Crystal record: CaTlO6Cl (P312)

This crystal was built from BaTlO6I (P312; itself a constructed crystal) by replacing Ba by Ca, then replacing I by Cl.

The geometry is from r2SCAN (our DFT code, 500 eV cutoff) under symmetry constraints. Single-point runs followed with the hybrid HSE06 (VASP) and the hybrid RS-DDH+SOC (our DFT code). Values from PBEsol (our DFT code) follow a separate relaxation.

Computing times, on virtual CPUs of a shared AMD EPYC server
Method | k-points | One run
r2SCAN (our DFT code) | 5×5×5 | 31 s on 1 CPU
PBEsol (our DFT code) | 5×5×5 | 20 s on 1 CPU
r2SCAN+D3(BJ)-ATM (our DFT code) | 5×5×5 | 48 s on 1 CPU
HSE06 (VASP) | 3×3×3 | not given
RS-DDH+SOC (our DFT code) | 3×3×3 | 2.5 min on 2 CPUs
One run is the wall time to compute the 9-atom cell from scratch, at fixed geometry with those k-points, plus any analysis of its bands, orbitals and charges, which differs between methods. One run of RS-DDH+SOC (our DFT code) leaves out the run for its permittivity.

RS-DDH is a range-separated dielectric-dependent hybrid on PBE, with a quarter of exact exchange within the Thomas-Fermi range and a share 1/ε∞ beyond it. By the cell's electronic permittivity in r2SCAN, 1/ε∞ is 24.8%.

The crystal is trigonal (P312). Its primitive cell in extended XYZ format, in Å:
9
Lattice="5.2476 0 0 -2.6238 4.5445 0 0 0 4.7924" pbc="T T T"
O 1.954 0.326 3.796
O 3.988 1.529 3.796
O 1.929 2.689 3.796
O 3.318 2.689 0.996
O 3.294 0.326 0.996
O 1.259 1.529 0.996
Cl 2.624 1.515 0
Ca 0 3.03 2.396
Tl 0 0 0

Ca has 6 O at 2.41 Å; Tl has 6 O at 2.22 Å; Cl has 6 O at 1.69 Å.

Band gap (eV): r2SCAN gives 1.35, HSE06 gives 2.53, PBEsol gives 0.88, RS-DDH+SOC gives 3.25
Formation energy (eV/atom): r2SCAN gives −0.485, PBEsol gives −0.524
Volume per atom (Å³): r2SCAN gives 12.70, PBEsol gives 12.62
Bulk modulus (GPa): PBEsol gives 92
Harmonic-mean electron mass (m_e): r2SCAN gives 0.448, PBEsol gives 0.432
Mean electronic permittivity: r2SCAN gives 4.04
Shear modulus (GPa): PBEsol gives 33
Debye temperature from elasticity (K): PBEsol gives 353

In r2SCAN the gap is indirect; the valence edge is mainly O p. GAM in the program VASP disagrees on the formation energy, giving −0.159 eV/atom. Local-orbital LDA in the program CP2K disagrees on the formation energy, giving −0.727 eV/atom.

At 0 K, r2SCAN finds it unstable, with imaginary vibration at the zone centre (down to 51i cm⁻¹).